Relaxed crystal structures

CdBeS2 (Pna21), relaxed in r2SCAN+rVV10:
{"group": "Pna2_1", "cell": {"a": 6.413, "b": 7.634, "c": 6.177}, "sites": [["Cd", "4a", 0.0887, 0.1223, 0], ["Be", "4a", 0.0708, 0.6257, 0.0009], ["S", "4a", 0.05, 0.596, 0.6595], ["S", "4a", 0.111, 0.1544, 0.5929]]}
